Relaxed structures from a DFT study of these cases:
- I in place of one Si atom in the top plane of the Si-terminated C49-TiSi2(021) surface; axes a < c < b
- I in place of one Si atom 0.3 Å below the Si-terminated C49-TiSi2(021) surface; axes a < c < b
- I in place of one Si atom 5.1 Å below the Si-terminated C49-TiSi2(021) surface; axes a < c < b
- I in place of one Si atom 5.4 Å below the Si-terminated C49-TiSi2(021) surface; axes a < c < b

They can include metastable forms, forms that only their symmetry keeps from distorting, and reference structures, such as a clean host or a free molecule. Many lattices were held, and may come from another functional. Learned potentials proposed many of the starting structures, and made any amorphous part.

A slab (1 I, 47 Si and 24 Ti atoms), relaxed in rev-vdW-DF2 with the first 24 atoms held:
72
Lattice="9.3262 0 0 -3.2944 8.7249 0 0 0 25.3" pbc="T T F"
Si 5.663 0.383 5.5
Si 7.674 3.291 5.5
Si 0.358 6.2 5.5
Si 3.088 2.163 5.871
Si 5.099 5.072 5.871
Si -2.217 7.98 5.871
Ti 8.273 0.728 6.526
Ti 0.958 3.636 6.526
Ti 2.968 6.545 6.526
Ti 5.544 2.615 6.798
Ti -1.771 5.523 6.798
Ti 0.239 8.431 6.798
Si 1.403 1.179 7.454
Si 3.414 4.087 7.454
Si 5.425 6.996 7.454
Si 6.144 0.051 7.824
Si 8.154 2.959 7.824
Si 0.839 5.868 7.824
Si 4.296 1.328 8.66
Si 6.307 4.237 8.66
Si -1.009 7.145 8.66
Si 9.037 0.2 9.031
Si 1.721 3.109 9.031
Si 3.732 6.017 9.031
Ti 6.913 1.666 9.702
Ti -0.401 4.577 9.702
Ti 1.611 7.483 9.702
Ti 2.172 0.647 10.013
Ti 4.188 3.555 10.003
Ti 6.196 6.46 10.003
Si 0.045 2.118 10.633
Si 2.061 5.026 10.635
Si 4.069 7.93 10.635
Si 4.775 0.998 10.987
Si 6.785 3.906 10.985
Si -0.531 6.814 10.987
Si 2.95 2.27 11.866
Si 4.955 5.171 11.857
Si -2.366 8.072 11.866
Si 7.668 1.142 12.222
Si 0.357 4.056 12.222
Si 2.37 6.958 12.236
Ti 5.548 2.613 12.847
Ti -1.768 5.52 12.847
Ti 0.245 8.427 12.839
Ti 0.805 1.593 13.141
Ti 2.834 4.514 13.154
Ti 4.821 7.387 13.155
Si 6.004 0.148 13.821
Si 8.001 3.065 13.81
Si 0.698 5.964 13.821
Si 3.484 1.88 14.192
Si 5.469 4.816 14.189
Si -1.812 7.71 14.191
Si 8.933 0.258 14.986
Si 1.631 3.185 14.986
Si 3.707 6.034 15.206
Si 0.98 7.919 15.431
Si 6.306 2.102 15.469
Si -1.022 4.991 15.469
Ti 2.116 0.686 15.984
Ti 4.164 3.538 15.971
Ti 6.204 6.488 15.971
Ti -0.509 2.501 16.268
Ti 1.454 5.456 16.319
Ti 3.452 8.346 16.319
Si 4.652 1.105 16.946
Si -0.674 6.891 16.946
Si 6.68 3.979 16.99
Si 9.131 0.076 17.3
Si 1.87 3.064 17.3
I 2.635 6.776 18.55

A slab (1 I, 47 Si and 24 Ti atoms), relaxed in rev-vdW-DF2 with the first 24 atoms held:
72
Lattice="9.3262 0 0 -3.2944 8.7249 0 0 0 25.3" pbc="T T F"
Si 5.663 0.383 5.5
Si 7.674 3.291 5.5
Si 0.358 6.2 5.5
Si 3.088 2.163 5.871
Si 5.099 5.072 5.871
Si -2.217 7.98 5.871
Ti 8.273 0.728 6.526
Ti 0.958 3.636 6.526
Ti 2.968 6.545 6.526
Ti 5.544 2.615 6.798
Ti -1.771 5.523 6.798
Ti 0.239 8.431 6.798
Si 1.403 1.179 7.454
Si 3.414 4.087 7.454
Si 5.425 6.996 7.454
Si 6.144 0.051 7.824
Si 8.154 2.959 7.824
Si 0.839 5.868 7.824
Si 4.296 1.328 8.66
Si 6.307 4.237 8.66
Si -1.009 7.145 8.66
Si 9.037 0.2 9.031
Si 1.721 3.109 9.031
Si 3.732 6.017 9.031
Ti 6.916 1.669 9.703
Ti -0.406 4.579 9.704
Ti 1.608 7.482 9.703
Ti 2.172 0.646 10.008
Ti 4.184 3.556 10.008
Ti 6.193 6.465 10.01
Si 0.046 2.116 10.63
Si 2.058 5.026 10.63
Si 4.065 7.935 10.632
Si 4.779 0.994 10.985
Si 6.782 3.909 10.987
Si -0.534 6.816 10.988
Si 2.964 2.249 11.884
Si 4.955 5.171 11.874
Si -2.36 8.079 11.874
Si 7.666 1.146 12.219
Si 0.364 4.046 12.206
Si 2.362 6.965 12.219
Ti 5.545 2.616 12.839
Ti -1.772 5.523 12.846
Ti 0.238 8.43 12.839
Ti 0.818 1.592 13.147
Ti 2.821 4.489 13.147
Ti 4.817 7.416 13.149
Si 5.964 0.175 13.847
Si 8.003 3.07 13.797
Si 0.681 5.97 13.797
Si 3.489 1.886 14.24
Si 5.481 4.801 14.22
Si -1.829 7.718 14.22
Si 8.916 0.273 15.006
Si 1.635 3.168 15.014
Si 3.621 6.103 15.006
Si 6.347 2.138 15.381
Si -1.045 5.021 15.441
Si 0.968 7.849 15.381
Ti 6.133 6.506 16.016
Ti 2.121 0.659 16.082
Ti 4.154 3.599 16.082
Ti -0.538 2.529 16.251
Ti 1.465 5.426 16.251
Ti 3.456 8.356 16.273
Si 6.711 3.981 16.998
Si -0.628 6.856 16.998
Si 9.127 0.12 17.325
Si 1.776 3.071 17.343
Si 3.838 5.961 17.325
I 4.522 1.172 17.849

A slab (1 I, 47 Si and 24 Ti atoms), relaxed in rev-vdW-DF2 with the first 24 atoms held:
72
Lattice="9.3262 0 0 -3.2944 8.7249 0 0 0 25.3" pbc="T T F"
Si 5.663 0.383 5.5
Si 7.674 3.291 5.5
Si 0.358 6.2 5.5
Si 3.088 2.163 5.871
Si 5.099 5.072 5.871
Si -2.217 7.98 5.871
Ti 8.273 0.728 6.526
Ti 0.958 3.636 6.526
Ti 2.968 6.545 6.526
Ti 5.544 2.615 6.798
Ti -1.771 5.523 6.798
Ti 0.239 8.431 6.798
Si 1.403 1.179 7.454
Si 3.414 4.087 7.454
Si 5.425 6.996 7.454
Si 6.144 0.051 7.824
Si 8.154 2.959 7.824
Si 0.839 5.868 7.824
Si 4.296 1.328 8.66
Si 6.307 4.237 8.66
Si -1.009 7.145 8.66
Si 9.037 0.2 9.031
Si 1.721 3.109 9.031
Si 3.732 6.017 9.031
Ti 6.915 1.67 9.701
Ti -0.405 4.578 9.7
Ti 1.607 7.483 9.701
Ti 2.175 0.648 10.007
Ti 4.183 3.553 10.007
Ti 6.193 6.464 10.009
Si 0.05 2.122 10.634
Si 2.054 5.02 10.634
Si 4.066 7.934 10.629
Si 4.779 0.994 10.982
Si 6.786 3.904 10.986
Si -0.529 6.814 10.986
Si 2.969 2.246 11.895
Si 4.96 5.161 11.872
Si -2.35 8.078 11.872
Si 7.67 1.148 12.216
Si 0.352 4.055 12.229
Si 2.362 6.961 12.216
Ti 5.543 2.61 12.839
Ti -1.767 5.52 12.849
Ti 0.243 8.433 12.839
Ti 0.817 1.593 13.14
Ti 2.82 4.489 13.14
Ti 4.825 7.41 13.128
Si 5.982 0.163 13.811
Si 7.974 3.053 13.827
Si 0.687 6.003 13.827
Si 5.506 4.786 14.212
Si -1.806 7.7 14.212
Si 3.518 1.866 14.267
Si 8.94 0.265 14.979
Si 1.634 3.168 15.01
Si 3.637 6.085 14.979
Si 6.241 2.077 15.473
Si -1.04 5.018 15.452
Si 0.989 7.969 15.473
Ti 2.072 0.669 16.036
Ti 4.127 3.642 16.037
Ti 6.142 6.5 15.995
Ti 3.526 8.308 16.206
Ti -0.575 2.508 16.255
Ti 1.472 5.468 16.255
Si 6.697 3.976 16.997
Si -0.627 6.872 16.997
Si 9.128 0.121 17.309
Si 1.668 3.145 17.338
Si 3.838 5.959 17.309
I 3.785 1.68 18.267

A slab (1 I, 47 Si and 24 Ti atoms), relaxed in rev-vdW-DF2 with the first 24 atoms held:
72
Lattice="9.3262 0 0 -3.2944 8.7249 0 0 0 25.3" pbc="T T F"
Si 5.663 0.383 5.5
Si 7.674 3.291 5.5
Si 0.358 6.2 5.5
Si 3.088 2.163 5.871
Si 5.099 5.072 5.871
Si -2.217 7.98 5.871
Ti 8.273 0.728 6.526
Ti 0.958 3.636 6.526
Ti 2.968 6.545 6.526
Ti 5.544 2.615 6.798
Ti -1.771 5.523 6.798
Ti 0.239 8.431 6.798
Si 1.403 1.179 7.454
Si 3.414 4.087 7.454
Si 5.425 6.996 7.454
Si 6.144 0.051 7.824
Si 8.154 2.959 7.824
Si 0.839 5.868 7.824
Si 4.296 1.328 8.66
Si 6.307 4.237 8.66
Si -1.009 7.145 8.66
Si 9.037 0.2 9.031
Si 1.721 3.109 9.031
Si 3.732 6.017 9.031
Ti 6.915 1.667 9.708
Ti -0.41 4.58 9.723
Ti 1.602 7.49 9.723
Ti 2.17 0.646 10.036
Ti 4.17 3.565 10.027
Ti 6.194 6.466 10.036
Si 0.157 2.189 10.548
Si 4.039 7.805 10.548
Si 2.049 5.031 10.663
Si 4.701 1.022 10.991
Si 6.737 3.966 10.991
Si -0.524 6.81 11.011
Si 2.934 2.282 11.921
Si 4.933 5.174 11.921
Si -2.311 8.045 11.957
I 7.646 1.161 12.311
Si 0.337 4.071 12.268
Si 2.343 6.972 12.268
Ti 5.499 2.646 12.916
Ti -1.788 5.543 12.895
Ti 0.215 8.44 12.895
Ti 0.822 1.623 13.202
Ti 2.789 4.52 13.188
Ti 4.804 7.383 13.202
Si 0.671 5.984 13.904
Si 5.782 0.05 14.042
Si 8.028 3.298 14.041
Si 3.466 1.897 14.28
Si 5.481 4.813 14.28
Si -1.787 7.683 14.32
Si 8.973 0.244 15.108
Si 1.614 3.198 15.063
Si 3.61 6.086 15.063
Si 6.273 2.111 15.519
Si -1.061 5.1 15.68
Si 0.886 7.916 15.68
Ti 2.084 0.722 16.096
Ti 4.11 3.606 16.073
Ti 6.093 6.52 16.096
Ti -0.555 2.528 16.34
Ti 1.454 5.443 16.344
Ti 3.471 8.351 16.34
Si 4.674 1.132 17.123
Si 6.625 3.953 17.123
Si -0.692 6.926 17.243
Si 9.143 0.127 17.426
Si 1.823 3.046 17.385
Si 3.827 5.945 17.385

A slab (1 I, 47 Si and 24 Ti atoms), relaxed in rev-vdW-DF2 with the first 24 atoms held:
72
Lattice="9.3262 0 0 -3.2944 8.7249 0 0 0 25.3" pbc="T T F"
Si 5.663 0.383 5.5
Si 7.674 3.291 5.5
Si 0.358 6.2 5.5
Si 3.088 2.163 5.871
Si 5.099 5.072 5.871
Si -2.217 7.98 5.871
Ti 8.273 0.728 6.526
Ti 0.958 3.636 6.526
Ti 2.968 6.545 6.526
Ti 5.544 2.615 6.798
Ti -1.771 5.523 6.798
Ti 0.239 8.431 6.798
Si 1.403 1.179 7.454
Si 3.414 4.087 7.454
Si 5.425 6.996 7.454
Si 6.144 0.051 7.824
Si 8.154 2.959 7.824
Si 0.839 5.868 7.824
Si 4.296 1.328 8.66
Si 6.307 4.237 8.66
Si -1.009 7.145 8.66
Si 9.037 0.2 9.031
Si 1.721 3.109 9.031
Si 3.732 6.017 9.031
Ti 6.902 1.676 9.706
Ti -0.401 4.544 9.69
Ti 1.639 7.495 9.69
Ti 2.184 0.678 9.976
Ti 4.19 3.551 10.016
Ti 6.169 6.442 9.976
Si 0.025 2.143 10.629
Si 2.077 5.012 10.648
Si 4.036 7.944 10.629
Si 4.773 0.996 11.002
Si 6.786 3.907 11.001
Si -0.202 6.588 11.06
Si 2.965 2.255 11.895
Si 4.969 5.155 11.895
I -2.315 8.048 11.998
Si 7.632 1.171 12.244
Si 0.362 4.045 12.252
Si 2.376 6.957 12.252
Ti 5.544 2.615 12.864
Ti -1.723 5.51 12.892
Ti 0.268 8.39 12.893
Ti 0.785 1.691 13.191
Ti 2.838 4.486 13.165
Ti 4.727 7.394 13.191
Si 5.994 0.167 13.862
Si 7.993 3.059 13.862
Si 0.758 5.923 13.874
Si 3.501 1.877 14.243
Si 5.512 4.787 14.243
Si -1.364 7.39 14.703
Si 9.127 0.138 15.016
Si 1.668 3.17 15.056
Si 3.655 6.044 15.056
Si 6.31 2.085 15.517
Si -0.997 4.943 15.594
Si 1.055 7.911 15.594
Ti 4.159 3.572 16.049
Ti 2.174 0.713 16.107
Ti 6.133 6.439 16.107
Ti -0.503 2.463 16.271
Ti 1.506 5.406 16.3
Ti 3.549 8.325 16.271
Si 4.727 1.063 17.102
Si 6.706 3.927 17.102
Si -0.606 6.866 17.153
Si 9.169 0.109 17.357
Si 1.861 3.023 17.378
Si 3.861 5.916 17.378
